Relaxed surfaces of V3AsO10 (P-4m2)

Miller indices refer to the conventional cell with roughly a = 6.5 Å, c = 4.7 Å. A slab's termination, or an adsorbate's site, needn't be the most stable one. Unless it was free, the lattice is the bulk crystal's, which may come from another functional.

A (001) slab (3 As, 30 O and 9 V atoms), relaxed in r2SCAN+rVV10:
42
Lattice="6.4303 0 0 0 6.4303 0 0 0 24.922" pbc="T T F"
O 1.417 0 7.25
O 5.013 0 7.25
O 3.215 1.846 7.28
O 0 3.215 7.267
O 3.215 4.585 7.28
V 3.215 0 7.735
V 0 0 8.223
As 3.215 3.215 8.271
V 0 3.215 8.829
O 0 1.375 9.22
O 0 5.056 9.22
O 3.215 0 9.309
O 1.846 3.215 9.256
O 4.584 3.215 9.256
O 0 3.215 11.443
O 1.396 0 11.48
O 5.035 0 11.48
O 3.215 1.844 11.479
O 3.215 4.586 11.479
V 3.215 0 11.901
V 0 0 12.461
As 3.215 3.215 12.461
V 0 3.215 13.021
O 0 1.396 13.442
O 1.844 3.215 13.443
O 4.586 3.215 13.443
O 0 5.035 13.442
O 3.215 0 13.479
O 0 3.215 15.613
O 1.375 0 15.702
O 5.056 0 15.702
O 3.215 1.846 15.666
O 3.215 4.584 15.666
V 3.215 0 16.093
V 0 0 16.699
As 3.215 3.215 16.651
V 0 3.215 17.187
O 1.846 3.215 17.642
O 4.585 3.215 17.642
O 3.215 0 17.655
O 0 1.417 17.672
O 0 5.013 17.672
